Relaxed point defects in Ca2Ta2O7 (Fd-3m)

Each is one defect in a periodic cell, named by the atoms that it adds and removes. Nearby atoms may have rearranged, and its site needn't be the most stable one. Unless it was free, the lattice is the bulk crystal's, which may come from another functional.

One interstitial Ga atom (Ca16GaO56Ta16, charge +3), loosely relaxed in r2SCAN:
89
Lattice="0 10.4317 0 -10.4317 0 0 0 0 10.4317" pbc="T T T"
Ta -2.637 2.657 0.022
Ta -7.785 7.803 0.025
O -1.313 3.948 0.703
O -6.494 9.128 0.709
O -9.142 1.298 1.274
O -5.98 1.304 1.289
O -1.913 1.325 1.308
O -3.931 3.3 1.339
O -9.134 4.463 1.279
O -7.141 6.501 1.329
O -0.688 6.519 1.295
O -9.113 8.523 1.314
O -3.921 9.755 1.296
O -4.114 6.327 1.501
O -6.414 4.023 1.919
O -1.319 9.12 1.859
Ga -5.131 5.31 2.545
Ca -7.919 0.002 2.617
Ta -2.566 0.01 2.587
Ta -5.237 2.437 2.617
Ca -10.426 2.521 2.629
Ta -8.004 5.2 2.613
Ca -2.228 5.207 2.59
Ta 0 7.869 2.589
Ca -5.223 8.213 2.6
O -3.907 1.296 3.352
O -9.147 6.527 3.352
O -4.536 4.01 3.823
O -6.437 5.903 3.819
O -1.304 0.701 3.903
O -6.531 1.917 3.925
O -8.524 3.893 3.909
O -1.235 3.871 3.944
O -1.325 7.109 3.867
O -9.743 9.13 3.907
O -3.326 9.117 3.865
O -6.569 9.207 3.945
O -9.149 1.285 4.505
O -3.958 6.494 4.515
Ca -2.576 2.585 5.234
Ta -2.65 7.793 5.16
Ca -7.856 7.866 5.234
Ta -0.041 10.398 5.241
Ca -5.255 0.017 5.294
Ta -7.884 2.556 5.253
Ca -0.008 5.199 5.293
Ta -5.247 5.199 5.397
O -6.55 3.904 5.914
O -1.333 9.108 5.9
O -7.133 1.292 6.528
O -3.901 1.302 6.519
O -0.734 1.291 6.523
O -9.156 3.31 6.52
O -3.916 4.465 6.535
O -9.144 6.543 6.518
O -5.979 6.534 6.532
O -1.925 6.504 6.486
O -3.935 8.522 6.488
O -9.151 9.709 6.528
O -1.311 3.914 7.12
O -6.529 9.137 7.121
Ca -2.59 0.009 7.803
Ca -5.245 2.527 7.817
Ta -0.04 2.579 7.842
Ca -7.917 5.192 7.807
Ta -2.571 5.234 7.814
Ta -5.211 7.875 7.81
Ca 0.001 7.853 7.811
Ta -7.865 10.405 7.848
O -9.151 1.295 8.541
O -3.916 6.529 8.51
O -6.567 3.878 9.047
O -6.53 0.705 9.117
O -1.332 1.913 9.136
O -9.739 3.914 9.109
O -3.326 3.956 9.141
O -1.31 5.96 9.123
O -6.487 7.121 9.138
O -8.528 9.113 9.141
O -4.483 9.134 9.125
O -1.344 9.101 9.15
O -3.937 1.338 9.733
O -9.107 6.51 9.727
Ca -5.232 5.221 10.06
Ta -5.212 0.015 10.376
Ca -0.004 0.013 10.398
Ca -7.862 2.581 10.376
Ta -10.423 5.232 10.375
Ca -2.591 7.85 10.399

One interstitial Ga atom (Ca16GaO56Ta16, charge +1), loosely relaxed in r2SCAN:
89
Lattice="0 10.4317 0 -10.4317 0 0 0 0 10.4317" pbc="T T T"
Ca -7.845 2.603 0.004
Ta -2.659 2.705 0.025
O -1.323 3.984 0.685
O -6.45 9.097 0.667
O -0.672 6.579 1.233
O -3.854 9.758 1.248
O -5.918 1.182 1.332
O -9.139 1.293 1.288
O -1.92 1.383 1.303
O -4.018 3.352 1.299
O -9.135 4.534 1.317
O -7.322 6.541 1.251
O -9.105 8.6 1.291
O -3.807 6.446 1.377
O -6.754 3.587 1.921
O -1.262 9.164 1.872
Ga -5.023 5.495 2.408
Ca -2.159 5.252 2.543
Ca -5.156 8.272 2.546
Ca -7.914 0.002 2.642
Ta -2.523 0.027 2.559
Ta -5.284 2.451 2.628
Ca -10.352 2.598 2.63
Ta -7.647 5.202 2.617
Ta -10.335 7.815 2.593
O -3.89 1.305 3.328
O -9.137 6.491 3.275
O -4.645 4.007 3.813
O -1.334 7.118 3.825
O -3.324 9.13 3.83
O -1.292 0.723 3.908
O -8.537 3.875 3.922
O -1.25 3.874 3.936
O -9.719 9.116 3.922
O -6.547 9.164 3.921
O -6.505 1.826 3.989
O -6.783 5.871 4.259
O -4.048 6.513 4.432
O -9.146 1.266 4.509
Ta -2.678 7.777 5.099
Ta -7.9 2.589 5.206
Ca -2.604 2.598 5.21
Ca -10.35 5.174 5.215
Ca -7.846 7.807 5.218
Ta -0.049 10.384 5.237
Ca -5.27 0.023 5.279
Ta -5.303 5.166 5.386
O -1.362 9.098 5.852
O -6.509 3.806 6
O -1.943 6.505 6.425
O -3.948 8.516 6.44
O -7.145 1.271 6.527
O -3.909 1.3 6.514
O -0.728 1.27 6.54
O -9.149 3.299 6.531
O -3.896 4.48 6.514
O -9.146 6.522 6.522
O -9.167 9.701 6.532
O -5.923 6.478 6.635
O -1.294 3.908 7.093
O -6.531 9.123 7.125
Ta -7.859 0.002 7.81
Ca -2.583 0.02 7.8
Ca -5.251 2.549 7.804
Ta -0.039 2.582 7.848
Ca -7.904 5.189 7.823
Ta -2.527 5.253 7.796
Ca -10.42 7.831 7.815
Ta -5.183 7.88 7.806
O -9.158 1.29 8.541
O -3.866 6.556 8.499
O -6.527 0.696 9.116
O -1.351 1.952 9.138
O -9.714 3.897 9.119
O -6.541 3.9 9.087
O -3.327 3.975 9.115
O -1.265 5.942 9.08
O -6.459 7.138 9.147
O -8.577 9.139 9.113
O -1.304 9.138 9.11
O -4.432 9.155 9.09
O -9.11 6.531 9.638
O -3.937 1.366 9.715
Ca -5.161 5.265 10.027
Ca -10.417 0.005 10.411
Ta -5.182 0.018 10.36
Ta -10.326 5.224 10.426
Ca -2.505 7.844 10.415
Ta -7.813 7.858 10.394

One interstitial Ga atom (Ca16GaO56Ta16, charge +2, atomic moments summing to 0.8 μB), loosely relaxed in r2SCAN:
89
Lattice="0 10.4317 0 -10.4317 0 0 0 0 10.4317" pbc="T T T"
Ta -2.632 2.642 0.008
Ta -7.777 7.778 0.043
O -1.325 3.95 0.688
O -6.492 9.148 0.711
O -9.119 4.454 1.237
O -9.13 1.301 1.266
O -5.967 1.331 1.27
O -1.898 1.328 1.296
O -3.926 3.297 1.295
O -0.715 6.523 1.277
O -9.106 8.511 1.313
O -3.917 9.76 1.294
O -7.011 6.538 1.354
O -4.079 6.334 1.481
O -6.397 4.052 1.893
O -1.32 9.132 1.859
Ga -5.18 5.393 2.518
Ca -7.91 0.008 2.614
Ta -2.565 0.025 2.588
Ca -10.407 2.528 2.624
Ta -5.237 2.477 2.605
Ta -8.021 5.214 2.612
Ca -2.258 5.192 2.595
Ta -0.009 7.864 2.58
Ca -5.226 8.236 2.599
O -3.891 1.336 3.335
O -9.16 6.544 3.36
O -4.53 4.063 3.768
O -6.424 5.953 3.815
O -1.304 0.707 3.902
O -6.522 1.913 3.899
O -8.484 3.901 3.919
O -1.221 3.867 3.938
O -1.343 7.113 3.851
O -9.746 9.123 3.899
O -3.332 9.145 3.871
O -6.573 9.218 3.95
O -9.14 1.255 4.477
O -3.967 6.531 4.486
Ta -7.887 2.554 5.243
Ca -2.56 2.585 5.23
Ta -2.653 7.797 5.156
Ca -7.849 7.858 5.222
Ta -0.025 10.399 5.228
Ca -5.244 0.015 5.288
Ca -10.418 5.193 5.277
Ta -5.254 5.201 5.381
O -6.529 3.903 5.899
O -1.332 9.11 5.892
O -7.099 1.27 6.525
O -3.887 1.304 6.507
O -0.721 1.288 6.516
O -9.135 3.314 6.527
O -3.876 4.472 6.49
O -9.13 6.536 6.511
O -5.972 6.524 6.537
O -1.921 6.508 6.465
O -3.93 8.524 6.492
O -9.159 9.695 6.536
O -1.293 3.91 7.102
O -6.518 9.121 7.114
Ca -2.59 0.004 7.801
Ca -5.246 2.521 7.793
Ta -0.025 2.572 7.832
Ca -7.906 5.196 7.809
Ta -2.556 5.224 7.799
Ca -10.425 7.834 7.812
Ta -5.203 7.868 7.822
Ta -7.852 10.399 7.833
O -9.142 1.284 8.529
O -3.9 6.521 8.51
O -6.56 3.868 9.031
O -6.52 0.708 9.11
O -1.318 1.901 9.124
O -9.735 3.908 9.096
O -3.312 3.947 9.11
O -1.283 5.964 9.085
O -6.472 7.109 9.139
O -8.495 9.111 9.145
O -4.484 9.127 9.13
O -1.321 9.111 9.133
O -3.926 1.327 9.705
O -9.081 6.499 9.742
Ca -5.214 5.195 10.058
Ca -10.42 0 10.4
Ta -5.216 0.022 10.378
Ca -7.856 2.587 10.367
Ta -10.416 5.212 10.379
Ca -2.571 7.845 10.39
